Relaxed structures: Pm-3m YbPd(110) on Fm-3m Al(110)

2 cells of YbPd(110) on 3 of Al(110), with [1-10] along [1-1-2]; the film is strained by +1.6% and +1.6% in the plane and −1.5% along its normal. The learned potential PET-MAD placed the film on the substrate, for up to three pairs of terminations. DFT then relaxed up to 6 Å on each side of the interface, with the rest of the substrate held and the rest of the film rigid, and the same atoms of each slab alone.

The interface (27 Al, 10 Pd and 10 Yb atoms), relaxed in r2SCAN+rVV10:
47
Lattice="2.8127 3.9777 0 -5.6254 3.9777 0 0 0 38.4" pbc="T T F"
Al 0 0.001 7.41
Al -2.813 3.978 7.41
Al 0 3.978 7.41
Al -1.407 1.988 8.729
Al 1.405 1.988 8.729
Al -1.407 5.965 8.729
Al -5.624 3.976 10.202
Al -2.812 3.976 10.202
Al 0.001 3.976 10.202
Al -1.405 1.987 11.571
Al -4.218 5.965 11.571
Al -1.405 5.965 11.571
Al 0 0 13.012
Al -2.813 3.978 13.012
Al 0 3.978 13.012
Al -1.414 1.99 14.435
Al 1.402 1.987 14.396
Al -1.393 5.972 14.437
Al -0.017 3.968 15.836
Al 2.807 3.973 15.808
Al -2.795 4.005 15.857
Al 1.397 1.989 17.137
Al -1.443 1.966 17.284
Al -1.358 6.019 17.268
Al -2.823 7.933 18.5
Al -0.055 3.924 18.628
Al -2.785 4.137 18.71
Pd 1.296 1.991 19.662
Pd -1.346 3.718 20.787
Yb -1.487 6.554 20.821
Yb 1.551 4.869 21.027
Yb 0.044 2.809 23.339
Yb -2.833 4.707 23.252
Pd -0.018 5.768 23.333
Pd -2.768 7.7 23.38
Pd -1.389 3.76 25.762
Yb 1.424 4.754 25.762
Pd -4.201 5.749 25.762
Yb -1.389 6.743 25.762
Yb 0.018 2.764 28.196
Yb -2.795 4.753 28.196
Pd 0.018 5.748 28.386
Pd -2.795 7.737 28.386
Pd -1.393 3.753 30.46
Pd -4.206 5.742 30.46
Yb 1.423 4.752 30.875
Yb -1.39 6.741 30.875

The strained slab of Pm-3m YbPd(110) alone (10 Pd and 10 Yb atoms), relaxed in r2SCAN+rVV10:
20
Lattice="2.8127 3.9777 0 -5.6254 3.9777 0 0 0 24" pbc="T T F"
Yb 1.41 4.792 7.01
Yb -1.403 6.781 7.01
Pd -1.403 3.798 7.319
Pd -4.215 5.786 7.319
Pd 0.004 5.787 9.463
Pd -2.809 7.776 9.463
Yb 0.004 2.804 9.582
Yb -2.809 4.793 9.582
Pd -1.402 3.799 12
Yb 1.41 4.793 12
Pd -4.215 5.788 12
Yb -1.402 6.782 12
Yb 0.004 2.803 14.433
Yb -2.809 4.792 14.433
Pd 0.004 5.787 14.623
Pd -2.809 7.776 14.623
Pd -1.407 3.792 16.697
Pd -4.22 5.781 16.697
Yb 1.409 4.791 17.112
Yb -1.404 6.78 17.112
